Relaxed structures from a DFT study of Pd on Zr's site in ZrO2 (P21/c)

They can include metastable forms and reference structures, such as a clean host or a free molecule. Learned potentials proposed many of the starting structures, and made any amorphous part.

A periodic cell (O96PdZr47), relaxed in r2SCAN:
144
Lattice="-4.2817 -10.4501 -5.2588 4.2817 -10.4501 5.2588 -11.1779 5.2251 5.2588" pbc="T T T"
Zr -3.39 -10.289 -3.746
O -4.956 -9.106 -2.758
O -4.498 -11.773 -2.455
O -4.472 -6.566 -2.51
O -2.627 -14.811 -1.806
O -7.785 -9.564 -1.817
O -2.632 -9.588 -1.808
O -2.612 -4.331 -1.834
Zr -6.066 -10.669 -1.508
Zr -6.037 -5.434 -1.521
Zr -3.821 -13.288 -1.098
Zr -8.962 -8.053 -1.1
Zr -3.813 -8.069 -1.116
O -2.088 -17.433 -0.816
O -7.258 -12.176 -0.792
O -2.085 -12.204 -0.815
O -12.387 -6.967 -0.809
O -2.093 -6.957 -0.819
O -7.236 -6.949 -0.807
O -0.246 -19.79 -0.166
O -5.397 -14.411 -0.112
O -0.231 -14.428 -0.116
O -10.529 -9.182 -0.119
O -5.39 -9.176 -0.117
O -0.264 -9.18 -0.12
O -10.555 -3.964 -0.116
O -0.238 -3.987 -0.114
O -5.364 -3.93 -0.135
O -4.924 -11.723 0.142
O -10.06 -6.495 0.117
O -4.911 -6.476 0.12
O -3.067 -13.943 0.821
O -8.207 -8.721 0.817
O -3.073 -8.704 0.818
O -13.407 -3.498 0.817
O -8.212 -3.5 0.807
O -3.028 -3.451 0.753
Zr -1.348 -18.094 1.105
Zr -6.496 -12.849 1.114
Zr -1.344 -12.849 1.105
Zr -11.633 -7.634 1.101
Zr -6.482 -7.609 1.107
Zr -1.354 -7.6 1.101
Zr -11.665 -2.4 1.096
Zr -6.483 -2.393 1.093
Zr -1.292 -2.336 1.093
Zr -4.248 -15.461 1.534
Zr 0.895 -15.468 1.525
Zr -9.401 -10.238 1.525
Zr -4.258 -10.229 1.53
Zr 0.83 -10.207 1.501
Zr -9.408 -5.009 1.527
Zr -4.238 -4.964 1.499
Zr 0.896 -5.001 1.526
Zr -4.25 0.216 1.526
O -2.514 -16.561 1.816
O -7.682 -11.337 1.829
O -2.524 -11.322 1.812
O -12.796 -6.104 1.822
O -7.683 -6.112 1.83
O -2.523 -6.072 1.8
O -7.678 -0.88 1.81
O -2.529 -0.872 1.833
O -5.829 -14.338 2.517
O -0.659 -14.32 2.511
O -10.976 -9.13 2.515
O -5.831 -9.104 2.519
O -0.681 -9.093 2.513
O -10.984 -3.886 2.512
O -5.827 -3.878 2.502
O -0.66 -3.859 2.513
O -5.831 1.345 2.511
O -5.359 -17.017 2.745
O -10.507 -11.838 2.736
O -0.203 -11.778 2.734
O -10.512 -1.344 2.745
O -5.352 -1.342 2.741
O -5.355 -11.798 2.758
O -10.486 -6.585 2.752
O -5.345 -6.558 2.754
O -0.212 -6.56 2.751
O -8.663 -14.792 3.421
O -3.493 -14.799 3.441
O -8.651 -9.576 3.449
O -3.501 -9.57 3.444
O 1.591 -9.579 3.433
O -8.651 -4.344 3.437
O -3.489 -4.314 3.413
O -8.653 0.883 3.438
Zr -6.933 -15.904 3.736
Zr -12.077 -10.69 3.728
Zr -6.937 -10.69 3.747
Zr -1.779 -10.671 3.739
Zr -12.086 -5.456 3.723
Zr -6.929 -5.449 3.736
Zr -1.779 -5.43 3.727
Zr -12.076 -0.222 3.736
Zr -6.935 -0.205 3.726
Zr 0.531 -13.232 4.129
Zr -9.854 -2.836 4.147
Zr -9.879 -13.337 4.171
Zr -4.693 -13.29 4.16
Zr -9.839 -8.067 4.158
Zr -4.691 -8.058 4.154
Zr 0.45 -8.034 4.174
Zr -4.697 -2.826 4.156
Zr -9.872 2.422 4.195
O -8.135 -12.203 4.449
O -2.967 -12.182 4.443
O 2.287 -12.077 4.401
O -2.966 -6.946 4.441
O -8.13 -1.731 4.441
O -8.122 -6.947 4.48
O -1.127 -9.176 5.142
O -6.265 -3.964 5.143
O -6.273 -9.185 5.153
O -10.951 -11.761 5.376
O -5.797 -11.728 5.382
O -0.628 -11.71 5.366
O -10.942 -6.496 5.377
O -5.787 -6.513 5.405
O -0.632 -6.495 5.378
O -10.94 -1.283 5.379
O -5.799 -1.268 5.37
O -10.775 3.776 5.567
O -9.089 -8.713 6.079
O -3.936 -8.718 6.064
O 1.196 -8.701 6.079
O -9.103 -3.51 6.056
O -3.944 -3.502 6.07
O -9.035 1.671 6.064
Zr -7.392 -2.381 6.339
Zr -7.351 -7.649 6.379
Zr -2.213 -7.624 6.362
Zr -5.118 -10.232 6.796
Zr -5.131 -5.017 6.791
O -8.552 -11.325 7.069
O -8.585 -6.112 7.073
O -3.42 -6.119 7.08
O -8.566 -0.901 7.087
O -6.688 -9.09 7.78
O -6.795 -3.9 7.768
O -6.277 -6.507 8.069
Pd -7.89 -5.33 8.728

A periodic cell (O96PdZr47, charge -1, net moment 1 μB), relaxed in r2SCAN:
144
Lattice="-4.2817 -10.4501 -5.2588 4.2817 -10.4501 5.2588 -11.1779 5.2251 5.2588" pbc="T T T"
Zr -3.394 -10.28 -3.765
O -4.959 -9.115 -2.76
O -4.499 -11.776 -2.462
O -4.473 -6.582 -2.518
O -2.628 -14.797 -1.812
O -7.788 -9.567 -1.814
O -2.632 -9.587 -1.817
O -2.639 -4.383 -1.815
Zr -6.062 -10.671 -1.515
Zr -6.035 -5.439 -1.53
Zr -3.825 -13.282 -1.105
Zr -8.963 -8.054 -1.101
Zr -3.813 -8.074 -1.119
O -2.086 -17.426 -0.821
O -7.249 -12.18 -0.803
O -2.087 -12.195 -0.814
O -12.383 -6.969 -0.817
O -7.235 -6.954 -0.813
O -2.086 -6.974 -0.821
O -0.229 -19.727 -0.16
O -5.395 -14.406 -0.115
O -0.232 -14.415 -0.117
O -10.531 -9.181 -0.117
O -5.393 -9.179 -0.119
O -0.25 -9.183 -0.116
O -10.546 -3.962 -0.115
O -5.395 -3.953 -0.121
O -0.237 -3.994 -0.113
O -4.921 -11.721 0.14
O -10.057 -6.495 0.12
O -4.908 -6.493 0.113
O -3.067 -13.94 0.818
O -8.208 -8.711 0.817
O -3.072 -8.715 0.814
O -13.385 -3.501 0.808
O -8.218 -3.49 0.815
O -3.066 -3.496 0.815
Zr -1.333 -18.1 1.09
Zr -6.494 -12.845 1.111
Zr -1.338 -12.849 1.109
Zr -11.64 -7.626 1.1
Zr -6.484 -7.613 1.103
Zr -1.35 -7.607 1.103
Zr -11.66 -2.4 1.096
Zr -6.485 -2.395 1.097
Zr -1.328 -2.352 1.075
Zr -4.242 -15.459 1.531
Zr 0.899 -15.465 1.526
Zr -9.405 -10.227 1.533
Zr -4.256 -10.23 1.532
Zr 0.854 -10.208 1.519
Zr -9.408 -5.007 1.53
Zr -4.257 -4.992 1.511
Zr 0.897 -4.996 1.523
Zr -4.252 0.22 1.525
O -2.512 -16.559 1.806
O -7.679 -11.326 1.823
O -2.531 -11.328 1.815
O -12.797 -6.099 1.818
O -7.678 -6.104 1.82
O -2.529 -6.095 1.81
O -7.677 -0.868 1.803
O -2.538 -0.87 1.833
O -5.82 -14.333 2.514
O -0.67 -14.336 2.5
O -10.976 -9.099 2.518
O -5.83 -9.104 2.517
O -0.705 -9.097 2.509
O -10.982 -3.88 2.515
O -5.83 -3.88 2.503
O -0.669 -3.873 2.514
O -5.833 1.348 2.512
O -5.344 -17.02 2.745
O -0.211 -11.788 2.741
O -0.206 -6.564 2.748
O -10.505 -1.343 2.748
O -5.356 -1.342 2.743
O -10.497 -11.753 2.754
O -5.355 -11.795 2.759
O -10.485 -6.568 2.756
O -5.352 -6.569 2.752
O -8.629 -14.792 3.435
O -3.494 -14.803 3.444
O -8.642 -9.559 3.447
O -3.506 -9.577 3.449
O 1.565 -9.572 3.44
O -8.652 -4.347 3.441
O -3.503 -4.343 3.437
O -8.659 0.888 3.439
Zr -6.926 -15.903 3.733
Zr -12.077 -10.675 3.734
Zr -6.931 -10.679 3.746
Zr -1.774 -10.674 3.738
Zr -12.085 -5.452 3.727
Zr -6.926 -5.446 3.737
Zr -1.776 -5.432 3.726
Zr -12.078 -0.226 3.737
Zr -6.94 -0.2 3.724
Zr -9.863 -13.318 4.147
Zr -4.691 -2.83 4.15
Zr -4.69 -13.288 4.159
Zr 0.526 -13.253 4.161
Zr -9.835 -8.055 4.165
Zr -4.691 -8.058 4.159
Zr 0.45 -8.039 4.168
Zr -9.844 -2.834 4.155
Zr -9.885 2.441 4.184
O -8.122 -12.191 4.444
O -2.965 -12.188 4.442
O -2.961 -6.958 4.44
O -8.12 -1.73 4.426
O 2.22 -12.227 4.458
O -8.117 -6.947 4.475
O -1.126 -9.179 5.144
O -6.258 -3.96 5.116
O -6.269 -9.182 5.155
O -10.944 -11.744 5.374
O -5.79 -11.723 5.382
O -0.637 -11.713 5.375
O -10.944 -6.495 5.38
O -5.783 -6.501 5.392
O -0.636 -6.488 5.377
O -10.938 -1.286 5.381
O -5.787 -1.261 5.371
O -10.792 3.789 5.552
O -9.086 -8.713 6.085
O -3.939 -8.71 6.072
O 1.197 -8.698 6.082
O -9.085 -3.501 6.067
O -3.929 -3.492 6.062
O -9.042 1.684 6.064
Zr -7.364 -2.363 6.346
Zr -7.349 -7.62 6.393
Zr -2.212 -7.616 6.363
Zr -5.124 -10.226 6.799
Zr -5.128 -4.997 6.79
O -8.545 -11.327 7.066
O -8.595 -6.122 7.065
O -3.395 -6.104 7.075
O -8.559 -0.886 7.085
O -6.624 -3.773 7.699
O -6.703 -9.09 7.784
O -6.235 -6.512 8.032
Pd -7.886 -5.309 8.736

A periodic cell (O96PdZr47, charge -2), relaxed in r2SCAN:
144
Lattice="-4.2817 -10.4501 -5.2588 4.2817 -10.4501 5.2588 -11.1779 5.2251 5.2588" pbc="T T T"
Zr -3.376 -10.205 -3.724
O -4.974 -9.114 -2.73
O -4.497 -11.789 -2.51
O -4.488 -6.589 -2.517
O -2.647 -14.792 -1.806
O -7.8 -9.59 -1.793
O -2.635 -9.579 -1.806
O -2.688 -4.443 -1.782
Zr -6.062 -10.679 -1.523
Zr -6.057 -5.446 -1.532
Zr -3.828 -13.271 -1.106
Zr -8.978 -8.057 -1.098
Zr -3.817 -8.06 -1.093
O -2.084 -17.416 -0.822
O -7.245 -12.198 -0.815
O -2.098 -12.176 -0.818
O -12.375 -6.977 -0.832
O -7.23 -6.983 -0.834
O -2.074 -7.002 -0.82
O -0.184 -19.492 -0.065
O -5.396 -14.405 -0.124
O -0.257 -14.39 -0.118
O -10.553 -9.183 -0.109
O -5.4 -9.187 -0.106
O -0.23 -9.186 -0.107
O -10.531 -3.96 -0.114
O -5.42 -3.973 -0.11
O -0.247 -3.966 -0.112
O -4.923 -11.718 0.121
O -10.059 -6.493 0.12
O -4.909 -6.501 0.105
O -3.079 -13.917 0.822
O -8.229 -8.691 0.833
O -3.071 -8.713 0.831
O -13.339 -3.498 0.813
O -8.23 -3.459 0.841
O -3.095 -3.498 0.832
Zr -1.33 -18.055 1.109
Zr -6.516 -12.854 1.102
Zr -1.329 -12.834 1.096
Zr -11.663 -7.61 1.097
Zr -6.492 -7.619 1.1
Zr -1.314 -7.64 1.112
Zr -11.639 -2.395 1.102
Zr -6.488 -2.387 1.106
Zr -1.367 -2.407 1.084
Zr 0.909 -15.452 1.518
Zr -4.256 -15.447 1.523
Zr -9.419 -10.225 1.536
Zr -4.257 -10.236 1.536
Zr -9.409 -5.004 1.529
Zr -4.259 -5.022 1.526
Zr 0.906 -4.988 1.517
Zr -4.262 0.225 1.535
Zr 1.018 -10.271 1.577
O -2.517 -16.51 1.8
O -7.675 -11.311 1.805
O -2.524 -11.319 1.812
O -12.827 -6.085 1.817
O -7.657 -6.063 1.773
O -2.515 -6.105 1.802
O -7.673 -0.852 1.8
O -2.574 -0.912 1.839
O -5.817 -14.32 2.515
O -0.689 -14.339 2.505
O -10.984 -9.074 2.519
O -5.832 -9.104 2.516
O -0.68 -9.098 2.537
O -10.983 -3.879 2.519
O -5.828 -3.883 2.51
O -0.689 -3.876 2.506
O -5.838 1.352 2.524
O -5.324 -17.022 2.75
O -0.2 -11.815 2.736
O -10.497 -6.554 2.746
O -5.342 -6.58 2.716
O -0.188 -6.567 2.744
O -5.365 -1.345 2.749
O -5.352 -11.791 2.753
O -10.5 -11.721 2.763
O -10.499 -1.353 2.752
O -3.507 -4.368 3.445
O -8.674 0.882 3.448
O -8.624 -14.809 3.457
O -3.51 -14.808 3.463
O -8.669 -9.599 3.456
O -3.506 -9.591 3.456
O -8.675 -4.38 3.476
O 1.572 -9.667 3.556
Zr -6.923 -15.898 3.723
Zr -12.082 -10.653 3.742
Zr -6.929 -10.669 3.739
Zr -1.753 -10.66 3.726
Zr -6.925 -5.454 3.727
Zr -1.769 -5.452 3.725
Zr -12.063 -5.439 3.747
Zr -12.084 -0.224 3.738
Zr -6.944 -0.213 3.732
Zr -9.841 -13.292 4.113
Zr 0.452 -13.305 4.145
Zr -9.89 2.444 4.105
Zr -4.685 -13.273 4.161
Zr -4.695 -8.055 4.156
Zr 0.467 -8.071 4.164
Zr -9.828 -8.046 4.16
Zr -4.696 -2.85 4.167
Zr -9.842 -2.832 4.173
O -8.057 -7.044 4.346
O 2.222 -12.391 4.35
O -8.094 -12.195 4.434
O -2.946 -12.195 4.437
O -2.946 -6.982 4.423
O -8.106 -1.747 4.418
Pd 3.093 -10.629 4.47
O -6.251 -9.193 5.145
O -6.282 -3.956 5.121
O -1.123 -9.187 5.159
O -5.772 -6.477 5.303
O -10.936 -11.683 5.376
O -5.776 -11.718 5.381
O -0.624 -11.722 5.371
O -10.942 -6.496 5.368
O -0.634 -6.485 5.375
O -10.939 -1.265 5.376
O -5.78 -1.262 5.378
O -10.906 3.957 5.403
O -9.101 -8.711 6.086
O -3.943 -8.696 6.08
O 1.191 -8.675 6.125
O -3.935 -3.493 6.063
O -9.114 -3.415 6.125
O -9.11 1.771 6.084
Zr -7.338 -7.582 6.379
Zr -2.216 -7.603 6.365
Zr -7.346 -2.383 6.378
Zr -5.135 -10.218 6.794
O -8.504 -6.07 6.829
Zr -5.187 -5.029 6.823
O -3.341 -6.056 7.046
O -8.544 -11.332 7.066
O -8.532 -0.83 7.064
O -6.561 -3.742 7.706
O -6.749 -9.146 7.782
O -6.014 -6.694 7.85
